Relaxed structures: amorphous SiO2/HfO2 with an oxide layer of 75% Nd and 25% W

Each slab has the added oxide between SiO2 below and HfO2 above. Learned potentials melted, quenched and relaxed it. DFT then relaxed only its middle, for up to 12 steps.

A slab (Hf24Nd6O111Si24W2), relaxed in r2SCAN:
167
Lattice="10.5 0 0 0 10.5 0 0 0 30" pbc="T T F"
O 7.008 1.477 5.403
O 7.602 4.289 5.436
O 7.91 9.407 5.488
O 3.692 1.853 5.603
O 3.615 4.779 5.704
O 8.846 6.849 5.661
O 2.352 7.379 5.779
O 5.194 10.15 5.807
O 0.074 8.82 6.011
Si 6.789 10.482 6.047
O 2.514 9.981 6.105
Si 7.038 2.917 6.173
Si 9.007 8.393 6.214
Si 7.943 5.652 6.308
Si 3.836 0.393 6.357
Si 3.943 3.288 6.358
Si 2.973 6.073 6.526
Si 1.629 8.667 6.499
O 6.534 6.389 6.62
O 5.534 3.272 6.713
O 8.116 2.613 7.339
O 1.665 5.462 7.277
O 4.109 6.675 7.532
O 2.869 3.189 7.587
O 8.678 5.124 7.672
O 6.96 10.434 7.668
O 8.649 8.45 7.812
O 0.127 3.354 7.891
O 3.984 0.674 7.963
Si 5.672 6.67 7.952
Si 1.584 4.051 8.055
O 1.655 8.47 8.126
Si 9.042 3.619 8.187
O 6.181 8.06 8.648
Si 7.398 9.168 8.588
O 5.913 5.393 8.92
Si 4.062 0.778 9.543
O 2.001 4.226 9.601
O 8.855 3.19 9.704
Si 1.123 8.483 9.694
O 5.425 1.512 10.031
O 10.335 7.529 9.998
O 7.753 9.736 10.026
O 2.836 1.657 10.136
O 8.07 6.1 10.163
O 3.997 9.827 10.184
O 0.921 9.993 10.305
Si 6.671 5.319 10.398
Si 2.676 3.182 10.613
O 10.379 4.923 10.578
O 2.321 7.856 10.62
O 0.33 2.071 10.69
O 6.808 3.688 10.651
O 4.242 3.758 10.714
Si 9.569 6.308 10.752
Si 9.883 3.393 10.949
Si 5.536 2.791 10.994
Si 3.539 8.741 11.272
Si 0.362 0.6 11.411
O 4.7 7.681 11.53
Si 7.969 9.856 11.63
O 9.421 0.014 11.838
O 6.097 5.629 11.883
O 2.173 3.56 12.065
Nd 3.62 5.66 12.248
O 6.926 0.433 12.303
O 9.352 6.483 12.348
O 7.605 8.504 12.361
O 9.425 3.388 12.474
O 5.517 2.489 12.595
O 1.129 0.845 12.826
O 3.283 9.316 12.764
O 1.385 6.107 12.898
Nd 7.578 4.437 13.433
Si 6.408 1.407 13.499
Nd 5.687 8.535 13.47
W 10.474 6.534 13.923
Nd 1.515 3.002 14.107
O 4.689 6.593 14.188
O 10.445 8.288 14.215
O 3.507 4.331 14.296
O 5.466 0.398 14.392
O 7.405 2.29 14.362
Nd 1.73 9.749 14.398
O 9.213 5.443 14.687
Si 4.554 5.271 15.13
O 2.65 1.332 15.161
O 7.901 8.147 15.219
O 6.043 4.666 15.359
O 1.094 6.093 15.396
O 3.505 9.256 15.919
Hf 4.266 0.705 16.013
O 1.058 3.512 16.555
O 3.845 5.625 16.554
O 5.232 2.136 16.859
W 7.608 8.256 16.906
O 6.375 9.555 16.947
Hf 1.957 5.416 16.974
O 1.008 9.791 16.958
Nd 6.666 3.594 17.338
O 6.842 6.694 17.316
Hf 2.688 8.767 17.738
O 1.753 7.08 17.948
O 9.072 8.559 18.06
O 3.82 0.275 18.181
Hf 0.357 3.074 18.326
O 9.36 4.397 18.258
O 9.475 1.429 18.359
O 4.485 8.109 18.412
Hf 0.202 10.286 18.648
O 5.066 4.704 18.718
O 1.916 4.372 18.936
Hf 5.54 9.89 18.935
O 6.901 0.721 19.128
O 1.39 1.493 19.133
Hf 5.619 6.62 19.129
O 1.867 9.572 19.541
O 6.776 8.432 19.557
O 7.367 3.197 19.782
Hf 3.564 4.464 20.042
O 7.379 6.154 20.009
Hf 3.019 0.798 20.096
Hf 8.344 1.491 20.104
Hf 8.715 4.661 20.117
Hf 8.619 7.949 20.156
O 9.502 9.862 20.42
O 4.034 2.617 20.479
O 9.87 2.936 20.581
O 4.377 6.244 20.628
O 9.827 6.407 20.588
O 4.536 10.053 20.63
O 3.224 1.09 22.243
O 8.473 1.073 22.243
O 3.224 4.584 22.237
O 8.473 4.574 22.237
O 3.223 8.092 22.24
O 8.473 8.076 22.241
O 0.503 1.083 22.439
O 5.753 1.081 22.436
O 0.503 4.581 22.439
O 5.752 4.581 22.433
O 0.501 8.086 22.44
O 5.752 8.084 22.435
Hf 4.637 2.832 22.722
Hf 9.889 2.83 22.724
Hf 4.641 6.333 22.718
Hf 9.891 6.33 22.724
Hf 4.636 9.833 22.725
Hf 9.887 9.833 22.727
Hf 1.973 1.086 23.83
Hf 7.222 1.076 23.827
Hf 1.978 4.583 23.825
Hf 7.226 4.576 23.823
Hf 1.975 8.086 23.827
Hf 7.224 8.076 23.826
O 3.271 2.839 24.198
O 6.077 2.829 24.25
O 8.518 2.825 24.195
O 0.833 6.335 24.25
O 3.274 6.336 24.191
O 6.08 6.33 24.247
O 8.522 6.32 24.196
O 3.269 9.837 24.2
O 8.518 9.821 24.201
O 0.828 2.835 24.255
O 0.826 9.838 24.256
O 6.075 9.829 24.253

A slab (Hf24Nd6O111Si24W2), relaxed in r2SCAN:
167
Lattice="10.5 0 0 0 10.5 0 0 0 30" pbc="T T F"
O 0.666 5.363 5.32
O 9.705 2.914 5.402
O 2.442 7.147 5.69
O 10.183 0.298 5.829
O 4.953 0.424 5.761
O 7.594 1.298 5.84
O 0.193 8.203 5.926
O 2.316 9.972 5.927
Si 10.303 4.247 6.136
Si 0.956 6.766 6.144
Si 9.18 1.547 6.179
O 4.221 5.457 6.168
O 5.508 2.968 6.296
Si 6.073 1.426 6.443
O 6.653 5.391 6.434
O 4.506 8.368 6.389
Si 0.749 9.684 6.392
Si 3.874 9.891 6.463
O 9.153 5.271 6.595
Si 3.725 6.947 6.626
Si 5.353 4.503 6.813
Si 7.882 5.614 7.439
O 0.578 3.699 7.457
O 0.909 6.389 7.743
O 9.308 1.839 7.777
O 6.154 0.969 8.008
O 0.769 9.697 8.026
O 3.804 10.355 8.028
O 7.91 7.113 8.09
O 3.369 6.848 8.222
O 5.13 4.514 8.434
Si 10.492 2.656 8.553
O 7.689 4.542 8.66
O 1.204 1.643 8.93
Si 2.011 6.292 8.928
Si 4.909 0.551 8.977
O 4.142 2.126 9.242
Si 0.91 0.08 9.351
O 2.709 4.701 9.438
Si 4.083 3.738 9.503
Si 7.613 7.468 9.665
O 6.892 8.914 9.784
Si 6.621 4.674 9.922
O 9.993 0.145 10.045
O 9.997 3.352 9.981
O 6.519 6.298 10.171
O 1.453 7.118 10.16
O 2.016 9.787 10.268
O 5.044 10.428 10.439
O 5.29 3.981 10.635
O 8.691 7.436 10.851
O 7.761 4.255 11.078
Si 1.874 8.387 11.138
Si 6.221 9.547 11.136
Si 9.15 3.406 11.383
O 3.351 7.888 11.6
O 7.103 0.006 12.042
Nd 9.482 9.951 11.979
O 8.84 2.018 12.092
O 5.797 8.315 12.14
O 0.829 8.617 12.301
Nd 7.616 6.229 12.537
O 9.678 4.444 12.632
O 5.086 5.983 12.663
Si 4.443 7.528 12.701
O 4.049 3.323 13.261
O 6.581 4.133 13.531
Nd 7.091 1.816 13.625
Si 5.012 4.566 13.6
O 8.749 8.221 13.556
O 3.995 7.827 14.178
O 9.503 0.275 14.334
Si 9.791 4.347 14.297
O 1.152 1.872 14.764
O 9.223 2.867 14.798
O 8.594 5.456 14.751
O 0.692 4.869 14.882
O 7.094 10.209 14.971
O 4.5 5.061 15.055
W 8.502 9.12 15.078
Si 10.182 1.517 15.217
Nd 2.944 3.15 15.198
O 4.988 1.746 15.347
O 7.543 7.599 15.771
Nd 0.957 6.99 16.143
Nd 4.889 7.133 16.145
Si 8.106 6.095 16.235
O 9.884 8.879 16.231
O 4.573 9.563 16.257
W 4.872 0.705 16.826
O 9.954 1.182 16.782
O 6.75 5.616 16.939
O 2.877 6.286 16.918
O 9.539 6.007 16.993
O 3.081 1.297 17.231
O 6.63 0.621 17.269
Hf 9.93 0.429 18.618
O 5.121 2.033 18.606
O 0.98 7.146 18.597
O 4.851 7.281 18.566
O 1.218 9.797 18.682
O 1.254 4.644 18.8
O 4.659 4.75 18.827
O 8.222 9.778 18.804
O 8.176 4.599 18.912
Hf 2.955 5.946 18.918
O 8.191 7.091 18.866
O 4.613 10.109 18.907
Hf 6.462 5.929 19.081
Hf 9.88 5.869 19.113
Hf 2.711 0.637 19.169
Hf 6.658 0.735 19.306
O 0.827 1.737 19.388
O 8.541 1.739 19.368
Hf 4.761 3.286 20.236
Hf 4.704 8.545 20.25
O 2.947 7.397 20.334
Hf 1.125 8.472 20.285
Hf 8.213 8.463 20.347
O 3.066 2.165 20.414
Hf 1.36 3.401 20.362
Hf 8.094 3.355 20.414
O 9.964 7.227 20.646
O 6.384 7.367 20.57
O 6.431 2.159 20.743
O 9.994 9.833 20.721
O 9.981 4.364 20.758
O 2.975 4.657 20.78
O 6.426 4.663 20.773
O 2.861 9.858 20.794
O 6.47 9.85 20.8
O 4.705 3.448 22.465
O 1.202 3.45 22.469
O 8.203 3.452 22.464
O 1.21 8.701 22.451
O 4.705 8.699 22.462
O 8.204 8.701 22.455
O 1.208 0.731 22.648
O 4.709 0.727 22.661
O 8.206 0.729 22.655
O 1.21 5.976 22.654
O 4.707 5.975 22.654
O 8.208 5.979 22.652
Hf 2.958 4.86 22.948
Hf 6.458 4.862 22.944
Hf 9.956 4.864 22.949
Hf 2.957 10.113 22.94
Hf 6.458 10.114 22.945
Hf 9.957 10.116 22.934
Hf 1.206 2.195 24.049
Hf 4.708 2.199 24.05
Hf 8.207 2.2 24.048
Hf 4.709 7.446 24.045
Hf 1.21 7.453 24.038
Hf 8.209 7.451 24.04
O 2.957 3.492 24.424
O 6.455 3.493 24.419
O 9.951 3.496 24.426
O 2.952 8.745 24.415
O 6.461 8.742 24.417
O 9.959 8.747 24.405
O 2.954 1.05 24.469
O 6.46 1.05 24.476
O 9.96 1.052 24.465
O 2.96 6.302 24.47
O 6.458 6.3 24.468
O 9.959 6.307 24.468

A slab (Hf24Nd6O111Si24W2), relaxed in r2SCAN:
167
Lattice="10.5 0 0 0 10.5 0 0 0 30" pbc="T T F"
O 9.567 7.525 5.205
O 6.724 8.22 5.184
O 1.742 6.793 5.661
O 4.538 7.1 5.705
Si 8.147 7.855 5.973
Si 5.357 8.448 6.122
Si 0.199 6.823 6.183
O 7.968 3.675 6.354
O 10.166 5.298 6.433
Si 3.17 6.574 6.433
O 4.016 9.436 6.464
O 6.979 1.038 6.646
O 5.403 3.307 6.634
O 3.407 5.007 6.685
O 7.877 6.436 6.818
O 8.493 9.266 6.755
Si 6.842 2.643 6.982
Si 8.683 5.002 7.039
O 6.141 8.973 7.479
Si 7.304 10.127 7.467
Si 4.506 4.257 7.6
O 0.11 7.643 7.585
O 3.148 7.397 7.838
Si 3.329 9.028 7.913
O 1.824 9.548 8.162
O 5.345 5.358 8.514
O 6.963 2.756 8.592
O 3.683 3.305 8.612
O 8.854 4.557 8.613
Si 0.592 8.653 8.749
O 7.638 0.006 8.993
O 9.391 1.949 9.239
O 4.172 9.455 9.228
O 10.077 9.801 9.232
Si 8.338 3.191 9.327
Si 9.047 0.421 9.712
O 0.701 7.648 10.001
Si 5.392 5.697 10.132
Si 3.329 3.625 10.17
O 1.972 4.532 10.293
O 4.542 7.047 10.251
Si 4.44 8.599 10.581
O 4.586 4.452 10.808
O 7.944 3.432 10.855
O 6.771 6.023 10.92
O 3.029 2.282 11.021
O 9.005 0.455 11.318
O 5.757 9.111 11.384
Si 0.061 7.521 11.482
O 8.955 7.362 11.616
O 3.161 8.667 11.557
Si 1.195 4.71 11.706
O 10.373 3.792 11.751
O 4.966 0.956 12.008
O 0.796 6.218 12.098
Si 8.813 3.7 12.187
Si 7.674 6.495 12.228
Si 3.46 1.459 12.334
O 0.594 8.835 12.266
Si 5.761 10.179 12.614
O 2.343 0.314 12.674
Si 2.123 9.205 12.659
O 2.233 4.244 12.849
O 8.303 5.088 12.825
Si 8.751 0.78 12.885
O 7.263 0.061 13.14
O 8.651 2.395 13.135
O 6.905 7.333 13.378
O 3.573 2.229 13.758
O 4.975 9.703 13.936
O 9.703 0.091 13.963
O 2.398 8.421 14.054
O 4.782 4.745 14.165
W 2.732 3.842 14.616
Nd 4.701 7.431 14.747
O 9.751 7.226 14.923
Nd 8.195 8.968 15.012
O 1.256 3.067 15.179
O 2.462 5.592 15.162
O 6.389 2.543 15.384
O 7.204 5.284 15.423
Hf 1.09 7.582 15.481
Nd 4.537 0.805 15.737
W 5.748 4.312 15.661
O 3.801 3.29 16.043
Nd 0.317 1.073 16.245
O 5.931 8.671 16.23
O 8.576 0.521 16.317
O 3.035 7.753 16.509
O 4.796 5.725 16.607
O 0.473 9.067 16.69
O 2.661 0.188 16.823
Nd 9.025 5.834 16.774
O 0.839 6.242 16.995
Hf 7.513 1.967 17.162
O 8.354 8.165 17.245
O 9.275 3.209 17.289
Hf 2.877 5.784 17.434
O 5.996 0.684 17.48
O 6.192 3.708 17.466
Hf 2.681 9.045 18.048
Hf 6.413 9.091 18.144
O 0.054 0.665 18.483
Hf 9.718 9.165 18.477
O 3.669 4.267 18.754
O 8.099 5.159 18.827
O 1.04 4.33 18.918
O 2.817 7.03 18.91
O 4.422 9.596 18.899
O 7.99 10.208 18.899
O 7.584 2.511 19.312
Hf 9.524 3.679 19.342
Hf 5.751 3.884 19.391
O 1.143 9.07 19.364
O 6.623 7.627 19.473
Si 2.391 3.778 19.723
O 9.484 7.505 19.659
O 2.256 2.179 19.931
O 4.99 2.315 20.118
Hf 0.892 0.681 20.381
Hf 7.866 6.402 20.409
Nd 1.035 6.69 20.396
Hf 4.443 0.515 20.492
Hf 8.091 0.896 20.543
O 9.815 2.156 20.587
O 6.365 4.977 20.896
O 9.628 5.056 20.893
O 9.658 10.127 20.94
O 2.499 4.748 20.99
O 2.657 10.267 21.009
O 6.269 10.389 20.954
O 0.93 0.918 22.619
O 4.442 0.919 22.616
O 7.935 0.925 22.616
O 0.938 6.168 22.611
O 4.433 6.17 22.613
O 7.934 6.173 22.611
O 0.936 3.638 22.807
O 4.435 3.64 22.803
O 7.935 3.645 22.811
O 0.933 8.89 22.808
O 4.434 8.892 22.813
O 7.934 8.896 22.807
Hf 2.685 4.756 23.094
Hf 6.184 4.759 23.094
Hf 9.686 4.757 23.094
Hf 2.684 10.005 23.099
Hf 6.184 10.011 23.101
Hf 9.684 10.01 23.1
Hf 0.934 2.171 24.202
Hf 4.436 2.173 24.198
Hf 7.934 2.172 24.203
Hf 0.933 7.418 24.197
Hf 4.433 7.419 24.2
Hf 7.933 7.423 24.196
O 2.686 0.876 24.568
O 6.188 0.878 24.576
O 9.682 0.877 24.577
O 2.685 3.318 24.624
O 6.182 3.321 24.623
O 9.685 3.32 24.625
O 2.684 6.124 24.569
O 6.183 6.127 24.568
O 9.686 6.126 24.565
O 2.681 8.566 24.627
O 6.184 8.569 24.626
O 9.682 8.568 24.624

A slab (Hf24Nd6O111Si24W2), relaxed in r2SCAN:
167
Lattice="10.5 0 0 0 10.5 0 0 0 30" pbc="T T F"
O 8.241 4.316 5.317
O 5.349 4.508 5.45
O 0.232 5.026 5.436
O 10.277 2.437 5.839
O 2.716 5.594 5.85
O 0.695 7.567 5.907
Si 9.689 3.949 6.023
Si 6.854 4.629 6.132
O 0.072 10.287 6.085
O 8.18 1.117 6.279
Si 1.188 6.043 6.254
O 2.595 9.152 6.266
Si 3.985 4.705 6.375
O 5.634 1.477 6.499
Si 9.772 1.103 6.637
O 3.477 3.138 6.614
O 6.851 6.189 6.642
Si 0.996 9.025 6.573
O 5.046 8.304 7.078
Si 7.044 1.832 7.194
Si 4.295 1.884 7.311
O 6.988 3.467 7.283
Si 3.743 9.258 7.415
O 3.729 0.395 7.628
O 9.613 4.097 7.65
O 4.532 5.652 7.626
Si 5.669 6.847 7.581
O 0.929 5.877 7.865
O 0.747 9.041 8.184
O 9.845 1.242 8.288
O 7.288 1.22 8.69
O 4.702 2.615 8.695
Si 10.188 5.199 8.688
O 3.22 8.6 8.808
O 8.946 6.193 8.973
O 6.398 7.083 9.006
Si 8.718 1.215 9.461
Si 1.755 9.012 9.459
Si 7.653 6.597 9.907
O 0.384 4.523 9.991
O 1.785 0.013 10.157
Si 4.39 2.92 10.218
O 3.197 4.04 10.151
O 8.727 10.238 10.164
O 8.909 2.362 10.526
O 1.332 7.825 10.466
O 6.027 9.68 10.726
Si 1.75 4.201 10.83
O 8.065 7.876 10.84
O 3.803 1.577 10.943
O 5.71 3.416 10.976
Si 7.569 9.465 10.959
O 7.287 5.536 11.104
Si 2.274 1.115 11.288
O 1.434 2.595 11.33
O 1.87 5.517 11.778
Si 1.572 7.127 11.943
Si 6.466 4.399 12.032
Nd 4.651 9.504 12.532
Nd 9.658 2.748 12.574
O 7.818 9.7 12.582
O 2.33 0.34 12.677
O 2.709 8.005 12.695
O 0.22 7.361 12.827
O 7.579 3.715 12.969
O 5.312 5.047 12.984
O 9.991 0.585 13.223
Nd 8.34 7.337 13.287
O 5.953 7.846 13.452
O 0.966 3.786 13.848
Si 8.687 10.351 13.832
Nd 1.067 9.366 13.97
O 5.27 0.412 14.119
Hf 5.409 6.285 14.524
O 9.255 9.013 14.54
O 7.757 0.797 14.734
O 7.383 6.027 14.819
O 9.328 2.828 14.922
Si 6.232 0.628 15.352
O 3.753 7.062 15.409
W 0.349 3.686 15.523
O 3.24 1.089 15.792
Nd 7.559 3.96 15.776
O 1.833 4.806 16.244
O 6.395 9.72 16.239
O 6.021 1.94 16.338
O 5.377 4.943 16.278
O 9.804 4.984 16.306
O 1.269 9.679 16.324
Nd 3.634 3.235 16.403
O 0.909 2.304 16.558
Si 2.692 10.446 16.723
Si 3.384 7.551 16.869
O 3.665 9.145 16.935
O 9.008 8.835 17.181
O 1.843 7.263 17.355
O 6.765 7.253 17.619
W 7.348 8.999 17.653
Hf 0.994 5.37 18.064
O 4.233 6.85 18.116
O 7.547 0.386 18.242
O 2.308 0.535 18.208
O 7.296 3.817 18.152
Hf 0.581 8.868 18.248
O 2.209 3.583 18.35
O 4.899 0.411 18.521
O 4.762 3.603 18.47
Hf 5.887 5.443 18.456
O 10.213 7.022 18.545
O 10.252 0.263 18.559
O 10.165 3.765 18.594
Hf 6.12 1.93 18.663
Hf 0.849 2.02 18.782
O 2.148 8.836 19.584
O 7.574 8.835 19.555
O 2.188 5.628 19.756
O 7.448 5.69 19.755
Hf 3.551 0.198 19.904
Hf 8.764 0.288 19.933
Hf 8.645 3.838 19.901
Hf 3.388 3.699 19.996
Hf 8.856 7.151 20.038
Hf 3.397 7.291 20.01
O 7.535 2.049 20.116
O 2.247 1.949 20.262
O 4.779 5.502 20.308
O 4.785 2.032 20.442
O 10 1.991 20.417
O 9.95 8.965 20.386
O 9.875 5.442 20.546
O 4.582 8.934 20.475
O 3.561 0.23 22.085
O 8.811 0.232 22.087
O 3.563 3.736 22.087
O 8.813 3.73 22.087
O 3.562 7.231 22.086
O 8.812 7.234 22.086
O 0.839 0.23 22.283
O 6.092 0.232 22.283
O 0.843 3.731 22.283
O 6.091 3.731 22.284
O 0.841 7.227 22.283
O 6.091 7.233 22.282
Hf 4.979 1.981 22.567
Hf 10.228 1.981 22.569
Hf 4.977 5.482 22.57
Hf 10.228 5.479 22.57
Hf 4.977 8.982 22.569
Hf 10.227 8.978 22.569
Hf 2.314 0.229 23.67
Hf 7.565 0.231 23.674
Hf 2.315 3.73 23.673
Hf 7.565 3.731 23.673
Hf 2.315 7.228 23.673
Hf 7.563 7.231 23.672
O 3.611 1.982 24.038
O 8.862 1.984 24.044
O 3.611 5.484 24.045
O 8.859 5.482 24.041
O 3.612 8.981 24.043
O 8.863 8.981 24.045
O 1.17 1.981 24.096
O 6.419 1.981 24.098
O 1.168 5.479 24.099
O 6.418 5.483 24.097
O 1.171 8.979 24.093
O 6.42 8.983 24.096

A slab (Hf24Nd6O111Si24W2), relaxed in r2SCAN:
167
Lattice="10.5 0 0 0 10.5 0 0 0 30" pbc="T T F"
O 6.974 1.133 5.301
O 1.548 0.157 5.525
O 4.211 0.313 5.482
O 9.504 0.503 5.491
O 8.792 3.213 5.491
Si 8.408 1.641 5.89
O 10.424 8.464 6.019
O 9.564 5.928 6.139
Si 5.689 0.572 6.152
Si 2.854 0.858 6.198
Si 0.152 10.073 6.185
O 3.076 2.492 6.272
Si 8.686 4.574 6.436
O 7.142 5.053 6.418
O 6.045 9.573 6.646
Si 9.586 7.378 6.916
O 4.683 4.481 7.035
O 8.088 7.968 7.016
O 5.433 1.809 7.188
Si 4.251 2.934 7.334
O 8.391 1.663 7.525
Si 5.97 5.375 7.482
O 5.741 6.997 7.561
Si 6.633 8.383 7.559
O 2.651 0.529 7.808
O 0.215 10.229 7.82
O 0.504 2.255 7.863
O 9.149 4.119 7.93
Si 9.465 2.589 8.326
Si 1.196 0.878 8.442
O 10.138 7.206 8.45
O 3.826 2.789 8.874
O 6.43 4.784 8.917
O 6.766 9.087 9.001
O 9.243 2.329 9.905
O 1.21 1.01 9.997
Si 10.139 7.405 10.07
O 6.694 2.451 10.177
O 2.331 4.574 10.173
Si 3.537 3.459 10.311
O 8.176 0.04 10.426
Si 6.4 4.064 10.383
Si 7.494 9.066 10.445
O 8.647 7.888 10.53
O 10.445 5.849 10.64
Si 7.993 1.615 10.671
O 0.679 8.512 10.715
O 4.849 4.169 10.898
Si 1.076 4.781 11.171
O 3.018 2.29 11.324
Si 1.478 1.777 11.389
O 7.38 4.701 11.481
O 0.634 3.221 11.602
O 6.455 8.899 11.65
Si 1.242 9.298 12.089
O 1.18 0.48 12.318
O 8.001 1.738 12.276
O 2.747 8.851 12.369
O 1.537 5.541 12.534
Nd 4.835 8.654 13.088
O 0.169 8.835 13.232
Nd 8.348 5.193 13.392
Si 8.168 1.57 13.851
O 2.775 3.729 13.942
O 5.591 6.691 13.956
O 9.38 0.545 14.158
W 1.89 5.203 14.349
O 8.328 3.098 14.373
Si 9.861 9.509 14.456
O 10.482 5.47 14.629
O 4.138 0.913 14.679
O 6.852 1.012 14.689
O 2.905 6.616 14.781
O 8.625 8.576 14.835
O 5.168 4.17 15.167
Si 5.645 5.693 15.209
Si 5.475 0.466 15.427
O 7.287 5.589 15.481
O 5.458 9.329 15.533
O 0.46 9.623 15.712
Nd 3.425 2.701 16
O 1.75 4.415 16.108
Nd 7.221 3.271 16.505
Nd 7.333 7.955 16.503
O 5.196 6.558 16.633
Hf 10.432 5.264 16.742
Nd 3.232 8.107 16.705
O 5.473 1.276 16.869
Si 0.337 0.138 16.98
O 1.627 1.153 16.995
O 9.288 3.774 16.962
O 9.31 0.66 17.139
O 9.099 6.696 17.319
O 1.621 6.759 17.353
O 5.231 4.212 17.616
O 0.64 9.87 18.435
W 5.302 5.663 18.629
O 3.683 10.082 18.613
O 7.184 4.909 18.75
O 7.045 10.104 18.693
O 3.622 2.23 18.812
O 7.133 2.218 18.817
O 0.207 4.925 18.822
O 6.813 7.29 18.834
O 3.952 7.358 18.803
O 3.477 5.011 18.926
Hf 5.369 0.916 19.012
Hf 2.011 0.955 19.126
Hf 8.751 0.96 19.073
O 0.129 1.931 19.174
Hf 1.812 6.225 19.294
Hf 8.789 6.245 19.286
O 0.052 7.341 19.446
Hf 0.123 3.545 20.408
Hf 3.572 3.586 20.421
Hf 7.148 3.578 20.404
O 5.385 4.883 20.392
Hf 3.759 8.807 20.377
Hf 6.991 8.771 20.364
Hf 0.261 8.982 20.438
O 8.993 9.959 20.366
O 8.893 4.7 20.627
O 1.979 10.064 20.614
O 5.354 10.123 20.585
O 1.819 4.708 20.732
O 1.981 2.233 20.843
O 8.75 2.215 20.847
O 5.375 2.311 20.766
O 2.074 7.548 20.845
O 8.552 7.472 20.882
O 5.366 7.622 20.954
O 0.117 3.431 22.532
O 3.61 3.431 22.529
O 7.121 3.429 22.532
O 0.116 8.68 22.525
O 3.613 8.679 22.524
O 7.121 8.679 22.526
O 0.114 0.903 22.727
O 3.612 0.902 22.724
O 7.117 0.901 22.721
O 7.114 6.149 22.721
O 0.113 6.15 22.725
O 3.615 6.151 22.724
Hf 1.863 2.018 23.015
Hf 5.364 2.016 23.008
Hf 8.866 2.02 23.013
Hf 1.863 7.265 23.006
Hf 5.365 7.266 23.009
Hf 8.864 7.267 23.007
Hf 0.113 4.68 24.118
Hf 3.613 4.679 24.116
Hf 7.114 4.682 24.115
Hf 0.114 9.927 24.112
Hf 3.613 9.927 24.111
Hf 7.116 9.93 24.111
O 1.863 0.573 24.542
O 5.365 0.575 24.534
O 8.864 0.577 24.541
O 1.866 3.384 24.492
O 5.361 3.384 24.48
O 8.869 3.385 24.49
O 1.863 5.827 24.539
O 5.365 5.827 24.542
O 8.86 5.828 24.539
O 1.866 8.63 24.481
O 5.365 8.634 24.48
O 8.867 8.634 24.482
